Relaxed surfaces of Cd2Ge2Sb3N (C2)

Miller indices refer to the conventional cell with roughly a = 12.2 Å, b = 6.2 Å, c = 6.0 Å, beta = 115.9°. A slab's termination, or an adsorbate's site, needn't be the most stable one. Unless it was free, the lattice is the bulk crystal's, which may come from another functional.

A (110) slab (6 Cd, 6 Ge, 3 N and 9 Sb atoms), relaxed in r2SCAN with the first 8 atoms held:
24
Lattice="5.9716 0 0 -2.6578 6.3583 0 0 0 29.3146" pbc="T T F"
Cd 4.266 4.066 12.613
Sb 0.247 6.062 12.815
Cd 1.705 2.027 13.756
N 2.986 3.78 14.493
Ge 1.85 5.29 14.767
Sb -0.247 1.157 15.565
Ge 4.122 3.225 15.925
Sb 0 5.017 16.701
Sb 0.709 2.972 6.924
Cd 4.516 1.604 7.771
Cd -0.509 5.058 8.466
N 2.992 0.766 9.083
Ge 1.755 2.265 9.299
Sb 3.117 4.485 10.041
Ge 4.157 0.196 10.542
Sb 0.015 1.996 11.303
Cd 1.008 0.802 18.027
Sb 3.001 2.768 18.275
Cd 1.42 4.899 19.292
N 5.516 0.256 19.756
Ge 4.664 1.884 20.204
Ge -1.713 5.812 20.724
Sb 0.431 3.461 21.522
Sb 2.453 1.451 21.868

A (110) slab (12 Cd, 12 Ge, 6 N and 18 Sb atoms), relaxed in r2SCAN with the first 22 atoms held:
48
Lattice="6.8915 0 0 -2.2854 11.0194 0 0 0 30.65" pbc="T T F"
Cd 4.409 0.005 12.613
Cd -0.179 5.515 12.613
Sb 0.91 2.944 12.815
Sb 3.213 8.454 12.815
Cd 3.515 3.155 13.756
Cd -1.073 8.664 13.756
N 4.639 1.297 14.493
N 0.05 6.807 14.493
Ge 6.47 1.763 14.767
Ge 1.882 7.272 14.767
Sb 3.466 5.291 15.565
Sb -1.123 10.801 15.565
Ge 3.689 0.463 15.925
Ge -0.9 5.973 15.925
Sb 0.04 3.575 16.701
Sb 2.343 9.085 16.701
Cd 2.625 4.343 18.037
Cd -1.963 9.852 18.037
Sb 3.714 1.772 18.239
Sb -0.874 7.281 18.239
Cd 6.319 1.983 19.18
Cd 1.731 7.492 19.18
Sb 4.749 3.788 6.877
Sb 0.653 8.181 7.345
Cd 4.592 6.326 7.775
Cd 0.309 3.797 8.251
Cd 2.767 9.577 8.636
N 1.891 2.571 9.14
Ge 3.696 3.009 9.228
N 4.318 7.931 9.233
Ge -0.799 8.58 9.507
Sb 0.88 6.398 9.657
Sb 5.271 0.969 10.054
Ge 0.954 1.678 10.463
Ge 3.308 7.031 10.616
Sb 4.281 4.662 11.316
Sb -0.465 10.351 11.426
N 2.783 5.643 19.783
N 0.625 0.125 19.857
Ge 2.442 0.552 20.198
Ge 4.635 5.936 20.163
Sb 1.885 9.665 21.06
Ge 1.853 5.009 21.299
Sb 5.657 3.764 21.362
Ge 4.472 10.525 21.564
Sb 3.055 2.645 22.034
Cd 0.472 7.43 22.115
Sb 4.605 7.7 22.166

A (10-1) slab (16 Cd, 16 Ge, 8 N and 24 Sb atoms), relaxed in r2SCAN with the first 24 atoms held:
64
Lattice="11.1128 0 0 0 12.4338 0 0 0 25.7403" pbc="T T F"
Sb 2.469 5.05 11.299
Sb 2.469 11.267 11.299
N 5.204 1.594 11.38
Sb 10.76 2.172 11.38
N 5.204 7.811 11.38
Sb 10.76 8.389 11.38
Sb 7.939 5.05 11.46
Sb 7.939 11.267 11.46
Ge 6.318 0.617 12.584
Cd 3.961 3.094 12.589
Ge 6.318 6.834 12.584
Cd 3.961 9.311 12.589
Ge 9.469 3.725 13.157
Cd 0.714 6.203 13.151
Ge 9.469 9.942 13.157
Cd 0.714 12.419 13.151
Sb 7.849 1.942 14.28
Sb 7.849 8.159 14.28
Sb 2.206 1.942 14.441
N 10.584 4.702 14.36
Sb 5.028 5.28 14.36
Sb 2.206 8.159 14.441
N 10.584 10.919 14.36
Sb 5.028 11.497 14.36
Ge 10.788 9.127 7.114
Cd 1.767 12.134 7.89
Cd 0.649 6.735 8.064
Sb 3.086 2.068 8.21
Ge 9.674 4.235 8.172
Sb 5.273 5.043 8.349
Sb 3.342 8.517 8.276
N 0.428 10.483 8.297
Sb 5.029 11.03 8.311
N 0.281 4.607 8.496
Cd 7.787 6.106 8.593
Sb 8.965 8.566 9.091
Sb 8.911 1.859 9.233
Cd 9.74 11.57 9.175
Ge 1.281 3.489 9.593
Ge 1.38 9.593 9.665
Ge 4.188 0.502 10.131
Cd 6.353 3.111 10.142
Ge 4.236 6.737 10.11
Cd 6.347 9.351 10.172
Cd 9.516 0.077 15.57
Ge 0.521 3.658 15.618
Cd 9.507 6.287 15.573
Ge 0.517 9.871 15.614
Ge 3.44 0.437 16.128
Ge 3.442 6.648 16.129
Sb 6.744 5.065 16.587
Sb 6.748 11.276 16.58
N 4.503 1.468 17.234
N 4.5 7.692 17.232
Cd 8.159 2.801 17.307
Cd 4.096 3.584 17.312
Cd 8.162 9.014 17.322
Cd 4.101 9.808 17.301
Sb 10.701 1.899 17.422
Sb 10.706 8.11 17.42
Sb 1.811 5.111 17.515
Sb 1.809 11.325 17.506
Ge 6.137 1.072 17.818
Ge 6.13 7.294 17.825

A (100) slab (6 Cd, 6 Ge, 3 N and 9 Sb atoms), relaxed in r2SCAN:
24
Lattice="5.9716 0 0 0 6.2169 0 0 0 30.9435" pbc="T T F"
Sb 4.233 3.922 7.468
Ge 2.138 2.339 8.519
Cd 3.79 6.185 8.777
Sb 0.125 3.967 9.662
N 3.08 1.579 10.043
Cd 1.665 0.087 11.102
Ge 4.278 2.516 11.132
Sb 2.986 4.323 12.603
Sb 5.816 1.244 12.835
Cd 1.024 3.273 14.308
Ge 4.5 5.699 14.296
Sb 2.658 1.007 15.472
N 5.644 4.706 15.472
Cd 4.292 3.273 16.635
Ge 0.816 5.699 16.648
Sb 5.471 1.244 18.108
Sb 2.33 4.323 18.34
Cd 3.651 0.087 19.841
Ge 1.037 2.516 19.811
N 2.236 1.579 20.901
Sb 5.19 3.967 21.282
Cd 1.526 6.185 22.167
Ge 3.178 2.339 22.425
Sb 1.083 3.922 23.475

A (201) slab (8 Cd, 8 Ge, 4 N and 12 Sb atoms), relaxed in r2SCAN with the first 13 atoms held:
32
Lattice="6.2169 0 0 -3.1085 10.2583 0 0 0 26.7929" pbc="T T F"
Ge -0.617 5.728 11.182
Sb 4.275 3.499 11.685
Cd 0.014 1.644 12.354
Sb 0.937 9.835 12.415
Cd 3.123 7.769 12.476
Sb 1.167 5.913 13.145
Ge 2.492 3.684 13.648
N 1.514 2.089 14.029
Ge 2.492 0.493 14.411
Sb -1.942 8.523 14.914
Sb 4.045 4.601 15.644
Cd 0.014 6.667 15.582
Cd 0.014 2.534 15.705
Ge 5.242 1.3 7.567
N 4.478 2.862 8.012
Ge 4.647 4.658 8.004
Sb 0.842 7.912 8.176
Sb 0.862 5.134 8.991
Cd 3.323 7.13 9.106
Cd 2.706 2.649 9.493
Sb 0.829 0.63 9.758
Ge -0.496 8.896 10.355
N -1.55 7.365 10.841
Sb 4.168 0.677 16.472
Ge 2.401 8.651 16.896
N 1.548 6.966 17.14
Ge 2.619 5.456 17.7
Cd 1.978 1.021 18.322
Sb 0.804 3.61 18.309
Cd -0.009 6.68 18.667
Sb 3.19 9.36 19.303
Sb 3.831 6.615 19.877
